Relaxed structures: amorphous Si57Ta43 oxynitride with 12% N

A learned potential made each cell by melting and quenching, and set its density. DFT then relaxed only the atoms.

A cell of the glass (N7O47Si15Ta11), relaxed in r2SCAN:
80
Lattice="10.7179 0 0 0 10.7179 0 0 0 10.7179" pbc="T T T"
O 8.177 2.224 0.02
O 7.348 4.81 0.042
O 4.274 5.105 0.027
Si 9.617 1.498 0.258
O 1.792 3.951 0.316
N 1.713 9.542 0.314
O 8.408 7.82 0.426
Si 1 2.545 0.479
Si 3.415 3.785 0.478
Si 6.911 8.481 0.471
Ta 10.542 8.858 0.514
O 9.592 10.604 0.471
Si 7.454 3.367 0.944
O 2.064 1.435 1.015
O 5.964 2.914 1.268
N 10.009 5.529 1.282
N 10.376 2.459 1.496
O 3.682 3.381 2.032
O 6.531 8.833 2.025
Ta 2.084 10.552 2.028
N 0.098 8.078 2.144
O 8.187 3.587 2.372
O 6.429 0.768 2.711
O 3.709 0.69 2.823
Ta 4.969 2.095 2.762
Si 9.708 3.179 2.862
Ta 0.01 6.265 2.931
O 0.558 0.085 2.973
O 2.957 8.995 3.022
Si 6.815 9.985 3.148
O 1.89 5.92 3.353
O 10.468 4.401 3.556
O 8.372 9.907 3.627
O 9.656 2.023 3.997
O 9.592 6.832 4.363
O 5.786 9.61 4.388
Ta 9.761 0.206 4.451
O 5.058 2.699 4.499
Ta 4.044 8.901 4.486
O 4.304 7.031 4.658
Ta 2.841 5.872 4.959
N 0.353 10.039 5.526
O 3.407 4.338 5.801
Si 9.212 6.736 5.926
O 8.718 0.722 5.965
O 6.105 4.886 5.989
O 1.79 6.893 6.029
O 3.018 9.241 5.955
O 7.617 7.067 6.145
Ta 5.062 3.293 6.423
O 9.494 5.217 6.471
O 6.53 2.098 6.63
Ta 1.057 8.741 6.59
O 10.128 7.749 6.787
Si 6.575 6.103 6.936
Si 7.989 1.578 7.106
O 3.914 2.142 7.45
O 8.778 2.925 7.566
Si 8.959 4.495 7.812
N 5.335 6.694 7.924
O 7.567 5.401 8.143
O 5.914 9.39 8.207
O 7.871 0.538 8.351
O 5.357 4.086 8.351
O 1.275 9.354 8.353
Si 5.161 8.098 8.871
Si 4.037 1.581 8.97
Si 6.586 10.604 9.07
O 3.005 0.372 9.164
O 9.797 4.787 9.152
O 3.62 8.529 9.219
O 5.524 1.058 9.284
Si 2.439 9.624 9.469
Ta 5.749 5.409 9.602
O 0.14 1.885 9.935
O 10.593 7.406 9.982
O 3.764 2.678 10.09
N 5.928 7.44 10.273
Ta 9.282 6.097 10.481
O 6.967 9.951 10.492

A cell of the glass (N6O49Si14Ta12), relaxed in r2SCAN:
81
Lattice="10.755 0 0 0 10.755 0 0 0 10.755" pbc="T T T"
O 9.41 5.418 0.208
O 9.942 7.909 0.158
Ta 8.838 0.937 0.261
Si 10.654 6.463 0.344
O 6.528 4.61 0.446
Si 8.426 8.422 0.382
O 6.495 1.01 0.625
Si 3.706 8.092 0.628
Ta 5.516 2.855 0.719
O 4.968 9.207 0.792
O 8.572 2.896 0.893
O 3.962 3.885 1.022
O 4.102 1.49 1.309
Ta 2.368 2.842 1.394
O 0.742 6.27 1.679
Ta 5.256 10.725 1.815
O 9.738 0.51 1.885
O 1.503 1.197 1.906
O 8.055 8.365 1.951
O 3.089 7.966 2.128
O 6.295 2.831 2.447
Ta 8.013 3.781 2.636
O 1.648 3.888 2.646
O 9.588 4.755 2.652
Si 0.372 0.49 2.824
O 3.819 10.262 3.034
O 6.77 10.434 2.954
O 7.056 5.333 3.17
Si 2.676 9.105 3.263
Si 7.78 9.21 3.307
N 0.995 9.669 3.3
Ta 0.514 5.441 3.435
O 10.467 7.155 3.964
O 9.199 9.555 3.986
O 0.048 1.424 4.134
O 8.555 2.768 4.094
O 2.129 5.909 4.273
O 6.966 8.268 4.323
Si 10.602 8.74 4.259
Ta 6.542 6.46 4.578
N 4.773 6.345 4.748
O 2.883 8.355 4.686
O 0.046 4.075 4.774
Si 10.021 2.666 4.855
Si 3.202 6.797 5.073
O 0.106 8.82 5.857
O 7.335 5.901 6.201
O 9.679 2.391 6.411
O 1.821 10.717 6.506
O 2.918 6.53 6.649
O 6.316 3.58 6.821
O 3.759 1.788 7.025
Si 0.559 9.8 7.024
Si 6.655 5.06 7.399
O 10.133 0.032 7.515
O 6.459 0.674 7.545
Si 2.477 0.997 7.574
Ta 5.51 2.102 7.729
O 1.298 2.003 8.031
Ta 10.14 1.831 8.164
N 5.317 5.851 8.154
Ta 3.524 6.377 8.417
O 3.573 8.306 8.394
O 1.071 9.017 8.356
O 2.526 4.717 8.616
N 7.566 5.067 8.806
O 2.936 0.107 8.872
N 10.393 3.857 8.859
Si 2.506 9.304 9.058
O 8.403 2.147 9.213
Si 1.134 4.49 9.41
O 5.415 2.656 9.531
Ta 8.766 4.038 9.856
O 0.893 6.065 9.867
O 10.387 0.982 10.055
Ta 6.134 6.089 10.058
O 7.297 7.5 10.4
N 4.313 6.743 10.49
O 1.473 3.457 10.65
O 2.503 8.899 10.621
O 8.298 9.928 10.588

A cell of the glass (N7O47Si15Ta11), relaxed in r2SCAN:
80
Lattice="10.7179 0 0 0 10.7179 0 0 0 10.7179" pbc="T T T"
Si 7.159 10.062 0.006
O 7.736 0.849 0.187
O 10.619 1.384 0.195
O 8.83 3.416 0.189
Si 4.411 0.265 0.401
Ta 1.737 1.3 0.532
O 2.523 7.354 0.498
Ta 7.368 4.551 0.565
Ta 0.874 6.904 0.658
Ta 9.06 1.778 1.216
O 7.28 9.296 1.42
O 5.718 4.71 1.583
O 0.9 5.298 1.621
O 10.709 8.337 1.61
O 1.293 10.647 1.826
O 4.211 0.414 2.041
N 2.399 2.511 2.018
O 7.515 2.463 2.307
O 8.337 4.979 2.28
Si 0.081 9.779 2.418
N 9.354 10.695 2.369
O 10.155 3.003 2.553
Si 7.901 9.9 2.796
Si 3.632 1.667 2.929
Ta 1.601 4.114 2.972
O 4.94 2.635 3.223
Si 9.239 4.111 3.35
Ta 5.054 5.036 3.298
N 3.177 5.053 3.315
O 6.976 0.276 3.592
O 5.88 6.754 3.617
O 8.004 8.533 3.684
Ta 6.713 2.148 4.021
O 10.418 5.139 3.987
O 0.455 9.448 3.983
O 3.037 1.252 4.403
Si 7.126 7.418 4.448
O 1.448 3.31 4.724
N 8.371 3.267 4.666
N 5.865 4.253 4.918
N 8.196 6.198 5.06
O 1.467 6.916 5.27
Si 1.947 1.959 5.425
Ta 10.254 6.564 5.47
O 0.667 0.967 5.626
O 6.128 1.423 5.756
Ta 7.448 4.603 5.796
O 6.522 8.142 5.765
Ta 0.45 9.822 5.844
N 9.781 8.358 6.019
O 4.051 7.523 6.297
Si 2.449 7.592 6.397
O 2.109 9.193 6.372
O 2.53 2.238 6.908
Si 5.381 8.245 6.897
Si 6.194 0.44 7.044
O 7.686 10.469 6.991
O 10.511 5.651 7.068
O 5.188 9.853 7.147
O 7.195 5.076 7.666
O 10.417 10.1 7.737
O 1.972 6.987 7.809
Ta 8.811 9.177 7.757
O 8.529 7.3 8.121
O 1.796 4.429 8.218
Si 0.971 5.793 8.244
O 5.923 7.403 8.193
Si 2.621 3.042 8.319
O 6.018 1.381 8.351
O 4.203 3.308 8.565
Si 7.226 6.447 8.551
Si 5.374 2.504 9.35
O 8.005 9.426 9.505
O 2.017 2.285 9.602
O 0.308 6.25 9.639
O 6.431 3.539 9.955
O 7.373 6.074 10.144
O 5.541 10.024 10.505
O 2.934 10.681 10.54
O 4.75 1.778 10.652

A cell of the glass (N6O46Si15Ta10), relaxed in r2SCAN:
77
Lattice="10.5858 0 0 0 10.5858 0 0 0 10.5858" pbc="T T T"
Si 6.33 4.727 0.018
Si 5.984 1.861 0.422
O 7.386 1.079 0.502
Si 1.51 2.661 0.581
O 3.672 7.063 0.602
O 6.102 3.406 0.916
O 0.909 7.373 0.939
N 10.05 9.727 0.926
O 6.576 5.996 1.039
O 9.249 6.04 1.216
O 4.894 1.098 1.345
Ta 8.344 10.176 1.359
O 0.192 2.447 1.494
O 2.731 3.32 1.494
Ta 2.794 8.49 1.63
Si 0.1 6.348 1.947
O 4.603 9.115 2.098
O 2.577 10.396 2.142
Ta 7.802 6.741 2.198
O 7.552 8.553 2.152
Si 4.156 0.094 2.347
N 0.728 4.909 2.511
Si 10.539 3.273 2.925
Si 2.216 4.066 2.851
O 8.495 0.446 3.114
O 10.011 7.332 3.153
N 2.103 7.696 3.318
O 1.407 2.949 3.74
N 9.103 3.098 3.656
O 3.261 4.938 3.716
O 7.289 5.977 3.817
O 4.41 0.675 3.866
Si 0.637 7.906 4.155
Si 8.638 1.636 4.253
O 0.325 9.303 4.893
O 7.235 1.628 5.145
Ta 2.475 6.038 5.114
O 6.13 4.013 5.333
Si 7.001 5.378 5.294
O 0.755 6.805 5.362
O 9.76 1.175 5.487
Ta 3.955 0.545 5.66
O 2.145 0.512 5.861
O 3.636 7.074 6.023
O 8.379 5.204 6.101
O 6.155 6.517 6.089
O 4.596 9.466 6.097
Si 6.504 2.644 6.175
O 2.119 4.746 6.425
Ta 0.192 10.507 6.354
N 5.013 1.863 6.739
Ta 5.262 7.896 6.979
O 9.388 9.542 7.184
O 7.474 3.135 7.39
O 6.797 8.762 7.511
Ta 8.538 4.71 7.944
O 10.384 4.423 7.98
O 0.937 0.193 8.177
Si 4.289 1.88 8.33
O 3.148 3.065 8.328
Ta 1.765 4.367 8.333
O 8.285 6.583 8.315
O 3.502 0.44 8.48
Ta 8.496 8.462 8.535
O 4.595 7.498 8.683
O 2.587 5.89 9.013
Si 2.091 0.115 9.348
O 10.25 8.129 9.283
O 5.391 1.988 9.487
O 7.591 4.488 9.634
Si 3.961 6.43 9.747
O 4.984 5.167 9.801
O 1.173 3.757 10.022
O 7.848 9.17 10.085
N 2.019 9.266 10.289
O 2.011 1.367 10.375
Si 0.432 8.717 10.565

A cell of the glass (N7O47Si15Ta11), relaxed in r2SCAN:
80
Lattice="10.7179 0 0 0 10.7179 0 0 0 10.7179" pbc="T T T"
O 7.289 10.006 0.125
O 0.241 8.797 0.328
Si 1.096 10.231 0.336
O 9.093 3.692 0.511
O 4.96 0.515 0.586
O 4.212 3.282 0.729
N 8.658 6.271 0.881
Ta 1.477 7.476 1.003
O 0.362 0.692 1.206
N 0.658 5.814 1.151
N 6.599 4.412 1.323
O 2.184 9.603 1.465
N 5.847 7.956 1.556
Ta 6.158 10.145 1.632
Ta 10.122 4.655 1.838
Ta 7.016 6.352 1.817
Si 5.029 4.059 1.901
O 0.524 3.126 2.19
O 6.685 1.27 2.339
O 4.622 5.606 2.334
O 2.562 1.207 2.494
Si 0.938 1.588 2.469
O 2.542 7.4 2.603
Ta 4.411 7.493 2.84
O 4.365 9.684 2.758
Si 2.867 10.342 2.768
O 4.958 3.085 3.212
O 7.023 9.682 3.334
Si 6.145 2.054 3.639
O 7.297 6.451 3.631
O 9.854 5.04 3.742
O 0.469 1.17 3.981
O 2.199 9.941 4.174
O 7.156 3.03 4.48
O 4.978 7.274 4.56
O 5.802 0.879 4.735
Si 6.807 10.313 4.818
Si 9.608 4.878 5.339
Ta 6.815 7.304 5.43
Ta 1.16 0.186 5.536
O 8.591 8.025 5.458
O 8.262 10.653 5.482
O 8.016 5.134 5.711
O 6.22 9.121 5.754
O 9.758 3.343 5.858
Si 6.993 3.831 5.863
O 10.612 9.646 6.058
O 5.61 4.575 6.27
O 10.482 5.813 6.345
Si 9.004 9.399 6.25
O 2.689 0.013 6.67
O 0.683 1.621 6.715
Si 10.346 2.699 7.246
O 7.216 2.973 7.218
O 6.549 6.81 7.165
O 8.558 9.267 7.776
Si 0.162 5.547 7.923
O 2.861 8.372 7.962
O 0.21 3.935 8.116
O 9.283 1.947 8.223
Ta 5.742 5.168 8.155
O 1.65 6.073 8.201
O 7.009 0.511 8.259
Si 7.674 1.951 8.415
Ta 3.269 10.223 8.412
O 4.3 6.266 8.589
Si 2.863 6.986 8.723
O 4.211 1.215 8.777
O 4.957 3.71 8.923
O 5.165 9.377 8.859
O 9.837 6.249 8.958
Ta 7.009 9.435 9.013
N 7.374 5.072 9.418
O 7.599 7.699 9.583
N 1.927 10.511 9.641
Si 8.462 6.366 9.844
N 7.016 2.401 9.966
Ta 5.039 2.102 10.148
O 2.682 7.219 10.344
Si 7.548 3.871 10.694

A cell of the glass (N6O49Si14Ta12), relaxed in r2SCAN:
81
Lattice="10.755 0 0 0 10.755 0 0 0 10.755" pbc="T T T"
O 10.578 6.567 0.367
Si 1.399 6.857 0.403
O 3.763 0.992 0.482
O 10.59 3.901 0.45
O 9.59 1.294 0.601
O 8.277 7.236 1.133
O 2.133 3.245 1.307
O 9.68 9.516 1.347
Ta 9.664 2.784 1.631
O 6.077 5.474 1.669
Ta 4.401 6.658 1.705
N 2.417 7.037 1.801
Si 4.15 1.152 2.045
O 7.925 3.332 2.17
O 5.045 2.515 2.304
O 5.027 10.633 2.457
O 7.24 9.183 2.62
Ta 6.188 3.992 2.713
Ta 8.945 8.206 2.659
Si 1.83 2.701 2.845
O 4.938 8.046 2.789
O 4.126 5.179 3.001
O 0.032 7.604 3.032
N 2.742 1.224 3.051
N 0.123 2.494 3.094
Si 1.631 7.674 3.21
Si 5.787 9.424 3.187
O 1.98 9.252 3.465
O 8.34 6.71 3.765
O 2.194 3.852 3.99
O 9.125 9.464 4.248
Si 2.24 10.702 4.181
Si 3.091 5.209 4.293
O 2.203 6.598 4.35
O 6.587 4.47 4.438
O 5.741 9.713 4.774
O 0.936 0.615 4.886
O 9.234 3.532 5.008
Ta 8.596 5.415 5.131
Ta 10.551 2.216 5.276
O 3.272 10.274 5.362
O 4.049 5.169 5.567
O 10.311 6.002 5.754
Si 4.787 10.345 5.944
Ta 9.292 9.821 6.008
O 9.441 0.998 6.134
O 4.993 1.174 6.206
N 7.52 5.846 6.523
Ta 5.743 5.052 6.591
O 10.403 8.499 6.603
O 0.713 2.93 6.727
O 7.749 9.572 6.934
O 3.219 2.96 7.24
N 5.925 3.388 7.259
Ta 0.439 6.736 7.286
O 5.151 9.571 7.321
Si 4.708 2.268 7.389
O 1.663 5.228 7.472
Si 1.842 3.628 7.713
O 1.634 8.136 7.996
O 5.201 5.961 8.21
O 10.002 6.238 8.546
Ta 6.643 9.543 8.615
O 4.643 1.509 8.825
N 7.019 7.828 9.231
Si 1.7 9.24 9.18
O 2.964 10.234 9.152
O 1.578 3.244 9.298
O 0.466 10.338 9.358
O 8.017 10.666 9.443
Si 6.045 6.451 9.486
O 9.447 8.523 9.679
Si 4.17 0.328 9.81
O 7.329 5.517 9.947
O 5.416 10.079 10.001
Ta 8.818 6.812 10.143
Ta 9.618 10.257 10.383
O 2.024 5.448 10.549
O 1.71 8.295 10.489
O 4.885 6.796 10.649
Si 1.43 3.956 10.748
